Relaxed structures from a DFT study of P in place of N at the 180° domain wall on (10-10) in wurtzite GaN

They can include metastable forms and reference structures, such as a clean host or a free molecule. Learned potentials proposed many of the starting structures, and made any amorphous part.

The defect with the wall at one place (Ga108N107P), relaxed in r2SCAN+rVV10:
216
Lattice="10.3488 0 0 0 9.5308 0 0.0003 1.5883 24.8542" pbc="T T T"
N 2.859 2.294 0.975
Ga 4.837 2.294 0.983
N 8.03 2.294 0.97
Ga 10.01 2.293 0.983
N 2.858 5.472 0.975
Ga 4.837 5.472 0.984
N 8.03 5.472 0.972
Ga 10.01 5.473 0.985
N 2.858 8.65 0.973
Ga 4.837 8.649 0.982
N 8.031 8.65 0.969
Ga 10.01 8.65 0.981
Ga 2.228 0.706 1.85
Ga 7.401 0.706 1.846
Ga 2.228 3.883 1.849
Ga 7.401 3.883 1.844
Ga 2.228 7.062 1.849
Ga 7.401 7.062 1.844
N 0.289 0.706 1.864
N 5.462 0.706 1.867
N 0.289 3.882 1.861
N 5.462 3.883 1.865
N 0.289 7.063 1.861
N 5.462 7.061 1.865
N 2.86 0.706 3.693
Ga 4.804 0.707 3.7
N 8.034 0.706 3.688
Ga 9.979 0.706 3.695
N 2.86 3.882 3.692
Ga 4.804 3.882 3.698
N 8.034 3.881 3.685
Ga 9.979 3.88 3.69
N 2.86 7.063 3.692
Ga 4.804 7.062 3.698
N 8.034 7.063 3.685
Ga 9.979 7.065 3.69
N 0.272 2.294 4.6
Ga 2.221 2.294 4.604
N 5.445 2.295 4.607
Ga 7.394 2.295 4.597
N 0.274 5.472 4.581
Ga 2.222 5.472 4.599
N 5.445 5.472 4.601
Ga 7.393 5.472 4.588
Ga 2.221 8.65 4.605
N 5.445 8.649 4.607
Ga 7.394 8.649 4.598
N 0.272 8.651 4.6
N 2.852 2.293 6.442
Ga 4.8 2.295 6.44
N 8.027 2.295 6.432
Ga 9.976 2.292 6.43
N 2.855 5.472 6.435
Ga 4.8 5.472 6.433
N 8.027 5.472 6.419
Ga 9.975 5.472 6.402
Ga 4.8 8.65 6.44
N 8.027 8.649 6.432
N 2.852 8.652 6.442
Ga 9.975 8.652 6.43
N 0.26 0.707 7.35
Ga 7.386 0.707 7.344
N 0.269 3.894 7.314
Ga 2.216 3.885 7.349
Ga 7.382 3.889 7.333
N 0.269 7.051 7.314
Ga 2.216 7.06 7.349
Ga 7.382 7.056 7.333
Ga 2.208 0.707 7.358
N 5.436 0.707 7.355
N 5.435 3.886 7.35
N 5.435 7.058 7.351
Ga 9.972 3.91 9.13
Ga 9.972 7.035 9.13
N 2.834 0.707 9.198
Ga 4.783 0.707 9.187
N 8.023 0.707 9.179
Ga 9.973 0.707 9.188
N 2.846 3.886 9.188
Ga 4.792 3.891 9.186
N 8.023 3.893 9.162
N 2.846 7.059 9.188
Ga 4.792 7.054 9.186
N 8.023 7.052 9.162
N 0.263 2.337 10.039
N 0.263 8.608 10.04
Ga 2.214 2.299 10.117
N 5.424 2.298 10.087
Ga 7.355 2.305 10.053
N 0.257 5.473 10.091
Ga 2.206 5.473 10.1
N 5.435 5.473 10.111
Ga 7.38 5.473 10.087
Ga 2.214 8.646 10.118
N 5.424 8.647 10.087
Ga 7.355 8.64 10.053
Ga 9.885 2.512 11.819
Ga 9.885 8.434 11.82
N 2.919 2.311 11.94
Ga 4.851 2.307 11.95
N 7.96 2.348 11.885
N 2.86 5.473 11.935
N 8.04 5.473 11.922
Ga 9.982 5.473 11.945
N 2.92 8.634 11.94
Ga 4.851 8.638 11.95
N 7.96 8.597 11.885
Ga 4.794 5.473 11.958
N 0.274 3.934 12.845
Ga 2.254 3.879 12.832
Ga 7.387 3.908 12.826
N 0.274 7.011 12.845
Ga 7.387 7.038 12.826
Ga 2.255 7.066 12.832
N 5.463 10.238 12.836
Ga 7.47 10.238 12.809
N 5.426 3.9 12.857
N 5.426 7.045 12.857
P 0.138 10.238 12.88
Ga 2.399 10.238 12.881
Ga 0.35 3.878 14.796
N 2.329 3.877 14.778
Ga 5.529 3.888 14.798
N 7.514 3.883 14.769
Ga 0.35 7.067 14.796
N 2.329 7.068 14.778
Ga 5.529 7.057 14.798
N 7.514 7.062 14.769
Ga 5.539 10.238 14.783
N 7.514 10.238 14.765
N 2.407 10.238 14.855
Ga 0.437 10.238 15.059
Ga 2.991 2.319 15.697
N 4.925 2.3 15.686
Ga 8.145 2.293 15.659
Ga 2.952 5.473 15.657
N 4.896 5.473 15.685
Ga 8.141 5.473 15.655
N 10.081 5.473 15.686
Ga 2.991 8.627 15.697
N 4.925 8.645 15.686
Ga 8.145 8.653 15.659
N 10.086 2.336 15.776
N 10.086 8.61 15.775
N 2.334 2.304 17.534
Ga 5.565 2.296 17.524
N 7.507 2.295 17.508
Ga 0.379 5.472 17.526
N 2.327 5.473 17.509
Ga 5.556 5.472 17.519
N 7.501 5.473 17.501
N 2.334 8.641 17.534
Ga 5.565 8.649 17.524
N 7.507 8.649 17.508
Ga 0.388 2.324 17.589
Ga 0.387 8.621 17.589
Ga 2.969 3.893 18.436
N 4.917 3.885 18.431
Ga 8.136 3.887 18.424
Ga 2.969 7.052 18.437
N 4.917 7.059 18.431
Ga 8.136 7.058 18.424
Ga 2.969 10.238 18.434
N 4.917 10.238 18.429
Ga 8.143 10.238 18.424
N 10.083 3.906 18.466
N 10.083 7.039 18.466
N 10.094 10.238 18.452
Ga 0.373 3.893 20.291
N 2.323 3.888 20.27
Ga 5.548 3.885 20.268
N 7.496 3.885 20.26
Ga 0.373 7.051 20.291
N 2.323 7.057 20.27
Ga 5.548 7.06 20.268
N 7.496 7.06 20.261
Ga 0.375 10.237 20.286
N 2.324 10.237 20.268
Ga 5.549 10.237 20.266
N 7.498 10.238 20.259
Ga 2.965 2.296 21.172
N 4.909 2.295 21.177
Ga 8.137 2.296 21.167
N 10.083 2.297 21.186
Ga 2.966 5.472 21.179
N 4.91 5.472 21.18
Ga 8.136 5.472 21.171
N 10.079 5.472 21.202
Ga 2.965 8.648 21.173
N 4.909 8.649 21.177
Ga 8.137 8.648 21.168
N 10.083 8.647 21.187
Ga 0.367 2.295 23.026
N 2.307 2.295 23.005
Ga 5.541 2.295 23.02
N 7.48 2.295 23
Ga 0.367 5.472 23.036
N 2.307 5.472 23.011
Ga 5.541 5.472 23.023
N 7.479 5.472 23.005
Ga 0.366 8.648 23.027
N 2.306 8.649 23.006
Ga 5.541 8.649 23.02
N 7.48 8.649 23.001
Ga 2.933 3.882 23.89
N 4.912 3.883 23.898
Ga 8.106 3.883 23.885
N 10.085 3.881 23.902
Ga 2.933 7.061 23.89
N 4.911 7.061 23.898
Ga 8.106 7.061 23.886
N 10.085 7.062 23.903
Ga 2.932 10.238 23.887
N 4.911 10.238 23.896
Ga 8.106 10.238 23.883
N 10.085 10.238 23.897

The defect with the wall at one place (Ga108N107P), relaxed in r2SCAN+rVV10:
216
Lattice="10.3488 0 0 0 9.5308 0 0.0003 1.5883 24.8542" pbc="T T T"
N 2.862 2.294 0.974
Ga 4.84 2.294 0.983
N 8.034 2.294 0.973
Ga 10.013 2.293 0.982
N 2.861 5.472 0.975
Ga 4.84 5.472 0.983
N 8.034 5.472 0.974
Ga 10.013 5.473 0.984
N 2.862 8.649 0.972
Ga 4.84 8.649 0.981
N 8.035 8.649 0.971
Ga 10.014 8.65 0.98
Ga 2.233 0.706 1.85
Ga 7.407 0.706 1.849
Ga 2.233 3.883 1.849
Ga 7.406 3.883 1.847
Ga 2.233 7.062 1.848
Ga 7.407 7.062 1.847
N 0.294 0.706 1.863
N 5.467 0.706 1.866
N 0.294 3.882 1.86
N 5.467 3.883 1.864
N 0.294 7.063 1.86
N 5.467 7.061 1.864
N 2.869 0.707 3.692
Ga 4.814 0.706 3.7
N 8.043 0.707 3.69
Ga 9.988 0.706 3.695
N 2.869 3.882 3.69
Ga 4.813 3.882 3.698
N 8.043 3.882 3.688
Ga 9.988 3.88 3.691
N 2.869 7.063 3.69
Ga 4.813 7.062 3.698
N 8.043 7.062 3.688
Ga 9.988 7.064 3.691
N 0.282 2.294 4.6
Ga 2.232 2.294 4.604
N 5.456 2.295 4.606
Ga 7.405 2.295 4.601
N 0.284 5.472 4.582
Ga 2.232 5.472 4.597
N 5.456 5.472 4.601
Ga 7.404 5.472 4.593
Ga 2.232 8.65 4.604
N 5.456 8.649 4.607
Ga 7.405 8.649 4.601
N 0.282 8.65 4.6
N 2.867 2.293 6.439
Ga 4.814 2.295 6.44
N 8.041 2.295 6.436
Ga 9.989 2.293 6.431
N 2.869 5.473 6.431
Ga 4.814 5.473 6.433
N 8.04 5.473 6.425
Ga 9.987 5.473 6.404
Ga 4.814 8.65 6.44
N 8.041 8.649 6.436
N 2.867 8.651 6.44
Ga 9.989 8.652 6.431
N 0.277 0.707 7.348
N 0.282 3.894 7.316
Ga 2.23 3.886 7.347
Ga 7.398 3.888 7.341
N 0.282 7.051 7.316
Ga 2.23 7.059 7.347
Ga 7.398 7.057 7.341
Ga 2.225 0.707 7.357
N 5.453 0.707 7.355
Ga 7.403 0.707 7.35
N 5.451 3.886 7.35
N 5.451 7.058 7.35
Ga 9.987 3.909 9.134
Ga 9.987 7.037 9.134
N 2.854 0.707 9.195
Ga 4.803 0.707 9.185
N 8.045 0.707 9.185
Ga 9.994 0.708 9.187
N 2.863 3.889 9.182
Ga 4.808 3.89 9.183
N 8.039 3.893 9.172
N 2.863 7.057 9.182
Ga 4.808 7.056 9.183
N 8.039 7.053 9.172
N 0.279 2.338 10.042
N 0.279 8.608 10.041
Ga 2.233 2.303 10.112
N 5.452 2.298 10.084
Ga 7.386 2.302 10.072
N 0.273 5.473 10.091
Ga 2.224 5.473 10.103
N 5.448 5.473 10.111
Ga 7.396 5.473 10.1
Ga 2.232 8.643 10.112
N 5.452 8.648 10.084
Ga 7.386 8.644 10.072
Ga 9.906 2.476 11.83
Ga 9.906 8.469 11.83
N 2.949 2.333 11.922
Ga 4.881 2.317 11.936
N 7.974 2.335 11.916
N 2.859 5.473 11.941
Ga 4.803 5.473 11.947
N 8.039 5.473 11.935
Ga 9.989 5.473 11.934
N 2.949 8.613 11.922
Ga 4.881 8.629 11.936
N 7.974 8.611 11.916
N 0.279 3.931 12.866
Ga 2.227 3.878 12.851
N 5.448 3.904 12.883
Ga 7.378 3.907 12.866
N 0.279 7.015 12.866
N 5.448 7.043 12.883
Ga 7.378 7.039 12.866
Ga 2.227 7.068 12.851
P 0.291 10.238 12.896
Ga 2.497 10.239 12.862
N 5.474 10.238 12.874
Ga 7.439 10.239 12.859
N 2.855 3.879 14.7
Ga 4.798 3.89 14.722
N 8.05 3.886 14.695
Ga 9.991 3.881 14.717
N 2.856 7.067 14.699
Ga 4.798 7.056 14.722
N 8.05 7.06 14.695
Ga 9.991 7.065 14.717
Ga 4.875 10.238 14.749
N 2.949 10.238 14.755
N 7.977 10.239 14.751
Ga 9.894 10.239 14.977
Ga 2.243 2.287 15.602
N 5.438 2.32 15.618
Ga 7.399 2.323 15.605
N 0.258 5.473 15.605
Ga 2.233 5.473 15.585
N 5.438 5.473 15.604
Ga 7.423 5.473 15.589
N 5.438 8.626 15.618
Ga 7.399 8.623 15.605
Ga 2.243 8.659 15.602
N 0.255 2.333 15.687
N 0.255 8.614 15.686
N 7.495 2.3 17.546
Ga 0.338 5.473 17.549
N 2.318 5.473 17.531
Ga 5.516 5.473 17.546
N 7.496 5.473 17.532
N 7.495 8.645 17.546
Ga 0.36 2.317 17.606
N 2.333 2.296 17.55
Ga 5.512 2.301 17.56
Ga 0.36 8.628 17.606
N 2.334 8.649 17.55
Ga 5.512 8.645 17.56
Ga 2.952 3.891 18.419
N 4.89 3.89 18.44
Ga 8.123 3.888 18.422
Ga 2.952 7.054 18.419
N 4.891 7.055 18.44
Ga 8.123 7.057 18.422
Ga 2.956 10.238 18.424
N 4.895 10.238 18.439
Ga 8.125 10.238 18.417
N 10.068 10.238 18.449
N 10.061 3.901 18.463
N 10.061 7.045 18.463
Ga 0.367 3.892 20.291
N 2.313 3.886 20.264
Ga 5.54 3.886 20.276
N 7.486 3.886 20.265
Ga 0.367 7.053 20.291
N 2.313 7.058 20.264
Ga 5.54 7.058 20.276
N 7.485 7.058 20.265
Ga 0.366 10.237 20.286
N 2.313 10.238 20.266
Ga 5.543 10.238 20.276
N 7.489 10.238 20.262
Ga 2.954 2.296 21.168
N 4.9 2.296 21.178
Ga 8.128 2.296 21.167
N 10.074 2.297 21.184
Ga 2.955 5.472 21.172
N 4.899 5.472 21.183
Ga 8.127 5.472 21.172
N 10.072 5.472 21.198
Ga 2.954 8.648 21.168
N 4.9 8.649 21.178
Ga 8.128 8.648 21.167
N 10.074 8.647 21.185
Ga 0.363 2.295 23.024
N 2.303 2.296 23.004
Ga 5.537 2.295 23.021
N 7.476 2.295 23.003
Ga 0.364 5.472 23.033
N 2.303 5.472 23.008
Ga 5.537 5.472 23.024
N 7.476 5.472 23.008
Ga 0.363 8.649 23.025
N 2.303 8.648 23.005
Ga 5.537 8.649 23.021
N 7.476 8.648 23.004
Ga 2.931 3.883 23.888
N 4.909 3.882 23.897
Ga 8.104 3.883 23.887
N 10.083 3.881 23.899
Ga 2.93 7.061 23.889
N 4.909 7.061 23.898
Ga 8.104 7.061 23.888
N 10.083 7.062 23.901
Ga 2.93 10.237 23.886
N 4.909 10.237 23.895
Ga 8.103 10.237 23.885
N 10.082 10.238 23.896
